Relaxed structures: Ag2CdO4

In Ag2CdO4, every O atom was replaced by S or Se. Each began in the structure of Ag2CdO4, and the atoms and the lattice relaxed within its symmetry.

Ag2CdO4 (I41/a), relaxed in LDA (CP2K):
{"group": "I4_1/a", "origin": 2, "cell": {"a": 5.809, "c": 9.963}, "sites": [["Ag", "8d", 0, 0, 0.5], ["Cd", "4a", 0, 0.25, 0.125], ["O", "16f", 0.1551, 0.0535, 0.3241]]}

Ag2CdS4 (I41/a), relaxed in PBEsol (our DFT code):
{"group": "I4_1/a", "origin": 2, "cell": {"a": 6.72, "c": 12.04}, "sites": [["Ag", "8d", 0, 0, 0.5], ["Cd", "4a", 0, 0.25, 0.125], ["S", "16f", 0.157, 0.0603, 0.3258]]}

Ag2CdS4 (I41/a), relaxed in LDA (CP2K):
{"group": "I4_1/a", "origin": 2, "cell": {"a": 6.632, "c": 12.148}, "sites": [["Ag", "8d", 0, 0, 0.5], ["Cd", "4a", 0, 0.25, 0.125], ["S", "16f", 0.1543, 0.0621, 0.3266]]}

Ag2CdSe4 (I41/a), relaxed in PBEsol (our DFT code):
{"group": "I4_1/a", "origin": 2, "cell": {"a": 6.976, "c": 12.754}, "sites": [["Ag", "8d", 0, 0, 0.5], ["Cd", "4a", 0, 0.25, 0.125], ["Se", "16f", 0.1557, 0.0657, 0.3254]]}

Ag2CdSe4 (I41/a), relaxed in LDA (CP2K):
{"group": "I4_1/a", "origin": 2, "cell": {"a": 6.829, "c": 13.03}, "sites": [["Ag", "8d", 0, 0, 0.5], ["Cd", "4a", 0, 0.25, 0.125], ["Se", "16f", 0.1513, 0.069, 0.3277]]}
